Relaxed crystal structures

CuRuO3 (Pmmm), relaxed in r2SCAN:
{"group": "Pmmm", "cell": {"a": 3.077, "b": 3.654, "c": 6.061}, "sites": [["Cu", "1a", 0, 0, 0], ["Ru", "1d", 0.5, 0, 0.5], ["O", "1h", 0.5, 0.5, 0.5], ["O", "2q", 0, 0, 0.2917]]}

CuRuO3 (Cmmm), relaxed in r2SCAN:
{"group": "Cmmm", "cell": {"a": 7.22, "b": 10.291, "c": 2.929}, "sites": [["Cu", "2a", 0, 0, 0], ["Cu", "2c", 0.5, 0, 0.5], ["Ru", "4f", 0.25, 0.25, 0.5], ["O", "8p", 0.1877, 0.1282, 0], ["O", "4j", 0, 0.3239, 0.5]]}

CuRuO3 (P-1), relaxed in r2SCAN:
{"group": "P-1", "cell": {"a": 6.143, "b": 5.621, "c": 5.755, "alpha": 54.84, "beta": 48.52, "gamma": 48.69}, "sites": [["Cu", "2i", 0.4409, 0.3449, 0.3342], ["Ru", "2i", 0.1938, 0.1508, 0.1481], ["O", "2i", 0.5361, 0.9849, 0.2481], ["O", "2i", 0.1795, 0.5821, 0.9408], ["O", "2i", 0.8748, 0.242, 0.5807]]}

CuRuO3 (Imm2), relaxed in r2SCAN:
{"group": "Imm2", "cell": {"a": 7.385, "b": 7.389, "c": 7.378}, "sites": [["Cu", "2a", 0, 0, 0.1], ["Cu", "2a", 0, 0, 0.5377], ["Cu", "2b", 0, 0.5, 0.0381], ["Cu", "2b", 0, 0.5, 0.5379], ["Ru", "8e", 0.2524, 0.2525, 0.2894], ["O", "4d", 0, 0.1719, 0.3441], ["O", "4d", 0, 0.1767, 0.7233], ["O", "4c", 0.3089, 0, 0.211], ["O", "4c", 0.3121, 0, 0.8623], ["O", "8e", 0.1749, 0.3115, 0.0382]]}

CuRuO3 (P21/c), relaxed in r2SCAN:
{"group": "P2_1/c", "cell": {"a": 3.142, "b": 4.671, "c": 14.449, "beta": 90.01}, "sites": [["Cu", "2a", 0, 0, 0], ["Cu", "2d", 0.5, 0.5, 0], ["Ru", "4e", 0.729, 0.9563, 0.1763], ["O", "4e", 0.2441, 0.1378, 0.239], ["O", "4e", 0.2602, 0.7803, 0.1027], ["O", "4e", 0.7776, 0.2563, 0.084]]}

CuRuO3 (P1), relaxed in r2SCAN:
{"group": "P1", "cell": {"a": 3.147, "b": 4.669, "c": 55.976, "alpha": 87.77, "beta": 91.15, "gamma": 90}, "sites": [["Cu", "1a", 0.375, 0.502, 0.67], ["Cu", "1a", 0.9328, -0.0113, 0.6658], ["Cu", "1a", 0.4591, 0.9313, 0.7149], ["Cu", "1a", 0.9505, 0.4265, 0.7152], ["Cu", "1a", 0.4628, 0.3862, 0.7623], ["Cu", "1a", 0.9637, 0.8856, 0.7623], ["Cu", "1a", 0.4857, 0.8522, 0.8096], ["Cu", "1a", 0.9856, 0.3521, 0.8096], ["Cu", "1a", 0.4962, 0.3268, 0.857], ["Cu", "1a", 0.9962, 0.8269, 0.857], ["Cu", "1a", 0.5193, 0.8106, 0.9043], ["Cu", "1a", 1.02, 0.3109, 0.9043], ["Cu", "1a", 0.5306, 0.3037, 0.9514], ["Cu", "1a", 1.0226, 0.8076, 0.9518], ["Cu", "1a", 0.5353, 0.8136, 1.0008], ["Cu", "1a", 0.0905, 0.3289, 0.997], ["Ru", "1a", 0.8632, 1.2597, 0.0437], ["Ru", "1a", 0.3838, 0.7392, 0.0821], ["Ru", "1a", 0.8963, 1.2217, 0.1208], ["Ru", "1a", 0.4099, 0.703, 0.1594], ["Ru", "1a", 0.9237, 1.1854, 0.1981], ["Ru", "1a", 0.4375, 0.6675, 0.2368], ["Ru", "1a", 0.9512, 1.1493, 0.2755], ["Ru", "1a", 0.465, 0.6311, 0.3142], ["Ru", "1a", 0.9788, 1.113, 0.3529], ["Ru", "1a", 0.4925, 0.5952, 0.3916], ["Ru", "1a", 1.0063, 1.0773, 0.4302], ["Ru", "1a", 0.5201, 0.559, 0.4689], ["Ru", "1a", 0.034, 1.0406, 0.5076], ["Ru", "1a", 0.5477, 0.523, 0.5463], ["Ru", "1a", 0.0614, 1.0048, 0.5849], ["Ru", "1a", 0.5832, 0.488, 0.6232], ["O", "1a", -0.1035, 0.5735, 0.0203], ["O", "1a", 0.373, 0.1013, 0.0244], ["O", "1a", 0.3778, 0.4317, 0.0598], ["O", "1a", 0.8758, 0.9308, 0.0659], ["O", "1a", 0.8888, 0.5473, 0.098], ["O", "1a", 0.3907, 1.0431, 0.1049], ["O", "1a", 0.4019, 0.401, 0.1365], ["O", "1a", 0.9043, 0.8976, 0.1436], ["O", "1a", 0.9156, 0.5087, 0.1752], ["O", "1a", 0.4181, 1.0055, 0.1823], ["O", "1a", 0.4293, 0.365, 0.2139], ["O", "1a", 0.9319, 0.8617, 0.2211], ["O", "1a", 0.9431, 0.4731, 0.2526], ["O", "1a", 0.4456, 0.9697, 0.2597], ["O", "1a", 0.4568, 0.3291, 0.2912], ["O", "1a", 0.9594, 0.8257, 0.2984], ["O", "1a", 0.9706, 0.4366, 0.3299], ["O", "1a", 0.4732, 0.9332, 0.3371], ["O", "1a", 0.4844, 0.2929, 0.3686], ["O", "1a", 0.9869, 0.7897, 0.3758], ["O", "1a", 0.9981, 0.4008, 0.4073], ["O", "1a", 0.5007, 0.8975, 0.4145], ["O", "1a", 0.5119, 0.2567, 0.446], ["O", "1a", 1.0145, 0.7533, 0.4531], ["O", "1a", 1.0257, 0.3642, 0.4847], ["O", "1a", 0.5282, 0.8609, 0.4918], ["O", "1a", 0.5395, 0.2206, 0.5234], ["O", "1a", 0.042, 0.7174, 0.5305], ["O", "1a", 0.0533, 0.3295, 0.5622], ["O", "1a", 0.5556, 0.8274, 0.5691], ["O", "1a", 0.567, 0.1807, 0.6012], ["O", "1a", 0.0688, 0.6752, 0.6073], ["O", "1a", 0.079, 0.3136, 0.6431], ["O", "1a", 0.5489, 0.7831, 0.6466], ["O", "1a", 0.2088, 0.1987, 0.6912], ["O", "1a", 0.7378, 0.7081, 0.6916], ["O", "1a", 0.1897, 0.1548, 0.7386], ["O", "1a", 0.6871, 0.6557, 0.7387], ["O", "1a", 0.2354, 0.1172, 0.786], ["O", "1a", 0.736, 0.6175, 0.786], ["O", "1a", 0.2379, 0.0877, 0.8333], ["O", "1a", 0.7379, 0.5877, 0.8333], ["O", "1a", 0.2525, 1.0668, 0.8807], ["O", "1a", 0.7518, 0.567, 0.8806], ["O", "1a", 0.2882, 1.0551, 0.928], ["O", "1a", 0.7917, 0.5561, 0.9279], ["O", "1a", 0.2747, 1.0534, 0.9756], ["O", "1a", 0.7452, 0.5608, 0.9749]]}

CuRuO3 (P-1), relaxed in r2SCAN:
{"group": "P-1", "cell": {"a": 4.861, "b": 4.886, "c": 5.669, "alpha": 100.21, "beta": 106.92, "gamma": 115.2}, "sites": [["Cu", "2i", 0.2174, 0.1761, 0.3787], ["Ru", "2i", 0.3449, 0.6495, 0.9955], ["O", "2i", 0.1133, 0.4432, 0.1997], ["O", "2i", 0.2222, 0.2467, 0.7335], ["O", "2i", 0.4505, 0.0868, 0.1942]]}

CuRuO3 (P2/m), relaxed in r2SCAN:
{"group": "P2/m", "cell": {"a": 6.261, "b": 3.06, "c": 11.66, "beta": 105.32}, "sites": [["Cu", "2m", 0.0681, 0, 0.39], ["Cu", "2n", 0.4251, 0.5, 0.608], ["Ru", "2m", 0.3104, 0, 0.1533], ["Ru", "2n", 0.1978, 0.5, 0.8681], ["O", "2m", 0.1207, 0, 0.7599], ["O", "2m", 0.2215, 0, 0.551], ["O", "2m", 0.2602, 0, 0.9809], ["O", "2m", 0.3632, 0, 0.329], ["O", "2n", 0.1082, 0.5, 0.1331], ["O", "2n", 0.4871, 0.5, 0.841]]}

CuRuO3 (P2/m), relaxed in r2SCAN:
{"group": "P2/m", "cell": {"a": 6.31, "b": 3.058, "c": 44.306, "beta": 91.21}, "sites": [["Cu", "2m", 0.9197, 0, 0.3167], ["Cu", "2n", 0.4264, 0.5, 0.3152], ["Cu", "2m", 0.6683, 0, 0.3699], ["Cu", "2n", 0.1697, 0.5, 0.3691], ["Cu", "2m", 0.4019, 0, 0.422], ["Cu", "2n", 0.9027, 0.5, 0.4218], ["Cu", "2m", 0.1341, 0, 0.474], ["Cu", "2n", 0.6342, 0.5, 0.474], ["Ru", "2m", 0.7556, 0, 0.0354], ["Ru", "2n", 0.2559, 0.5, 0.0369], ["Ru", "2m", 0.2661, 0, 0.1094], ["Ru", "2n", 0.7661, 0.5, 0.1076], ["Ru", "2m", 0.7741, 0, 0.1793], ["Ru", "2n", 0.2755, 0.5, 0.1821], ["Ru", "2m", 0.2707, 0, 0.2549], ["Ru", "2n", 0.7752, 0.5, 0.2513], ["O", "2m", 0.2511, 0, 0.0082], ["O", "2m", 0.2606, 0, 0.0655], ["O", "2n", 0.5589, 0.5, 0.036], ["O", "2n", 0.9525, 0.5, 0.036], ["O", "2m", 0.7613, 0, 0.0792], ["O", "2m", 0.7721, 0, 0.1361], ["O", "2n", 0.0697, 0.5, 0.1086], ["O", "2n", 0.4627, 0.5, 0.1089], ["O", "2m", 0.2692, 0, 0.1534], ["O", "2m", 0.285, 0, 0.211], ["O", "2n", 0.5777, 0.5, 0.1797], ["O", "2n", 0.9716, 0.5, 0.1812], ["O", "2m", 0.8015, 0, 0.2784], ["O", "2m", 0.7635, 0, 0.223], ["O", "2n", 0.0781, 0.5, 0.2509], ["O", "2n", 0.4711, 0.5, 0.2571], ["O", "2m", 0.2396, 0, 0.3008], ["O", "2m", 0.6108, 0, 0.3283], ["O", "2m", 0.9773, 0, 0.3589], ["O", "2m", 0.3618, 0, 0.3793], ["O", "2m", 0.7087, 0, 0.4126], ["O", "2m", 0.0968, 0, 0.4311], ["O", "2m", 0.4398, 0, 0.4649], ["O", "2m", 0.8288, 0, 0.4831]]}

CuRuO3 (P-1), relaxed in r2SCAN:
{"group": "P-1", "cell": {"a": 5.323, "b": 4.566, "c": 34.544, "alpha": 89.78, "beta": 87.97, "gamma": 90.11}, "sites": [["Cu", "1f", 0.5, 0, 0.5], ["Cu", "1g", 0, 0.5, 0.5], ["Cu", "2i", 0.0987, 0.4976, 0.296], ["Cu", "2i", 0.5559, 0.5034, 0.3488], ["Cu", "2i", 0.0599, -0.0002, 0.3479], ["Cu", "2i", 0.5333, 0.0021, 0.3993], ["Cu", "2i", 0.0329, 0.5017, 0.3988], ["Cu", "2i", 0.5154, 0.5014, 0.4495], ["Cu", "2i", 0.0155, 0.0013, 0.4495], ["Ru", "1a", 0, 0, 0], ["Ru", "1e", 0.5, 0.5, 0], ["Ru", "2i", 0.6517, -0.0019, 0.0742], ["Ru", "2i", 0.1515, 0.4983, 0.0742], ["Ru", "2i", 0.3031, -0.0043, 0.1483], ["Ru", "2i", 0.8029, 0.4957, 0.1485], ["Ru", "2i", 0.9589, -0.0087, 0.2229], ["Ru", "2i", 0.4486, 0.4953, 0.2231], ["Ru", "2i", 0.6034, -0.0061, 0.295], ["O", "2i", 0.1931, 0.3094, 0.0225], ["O", "2i", 0.6934, 0.1897, 0.0224], ["O", "2i", 0.9585, 0.8088, 0.0518], ["O", "2i", 0.4586, 0.6888, 0.0518], ["O", "2i", 0.8445, 0.3077, 0.0968], ["O", "2i", 0.3449, 0.1881, 0.0967], ["O", "2i", 0.61, 0.8065, 0.1261], ["O", "2i", 0.1097, 0.6863, 0.1259], ["O", "2i", 0.4967, 0.3051, 0.1716], ["O", "2i", -0.0058, 0.1804, 0.1705], ["O", "2i", 0.259, 0.8002, 0.1995], ["O", "2i", 0.7609, 0.6845, 0.2003], ["O", "2i", 0.1571, 0.2917, 0.2416], ["O", "2i", 0.6567, 0.1911, 0.2462], ["O", "2i", 0.9176, 0.8116, 0.2757], ["O", "2i", 0.4136, 0.6961, 0.2738], ["O", "2i", 0.8221, 0.2711, 0.3247], ["O", "2i", 0.3228, 0.2342, 0.3228], ["O", "2i", 0.7929, 0.7629, 0.3736], ["O", "2i", 0.2953, 0.7439, 0.3737], ["O", "2i", 0.7738, 0.2568, 0.4244], ["O", "2i", 0.2739, 0.2476, 0.4242], ["O", "2i", 0.7576, 0.7536, 0.4748], ["O", "2i", 0.2576, 0.7478, 0.4747]]}

CuRuO3 (R3c), relaxed in r2SCAN:
{"group": "R3c", "cell": {"a": 5.078, "c": 13.731}, "sites": [["Cu", "6a", 0, 0, 0], ["Ru", "6a", 0, 0, 0.2052], ["O", "18b", 0.0334, 0.3469, 0.2806]]}
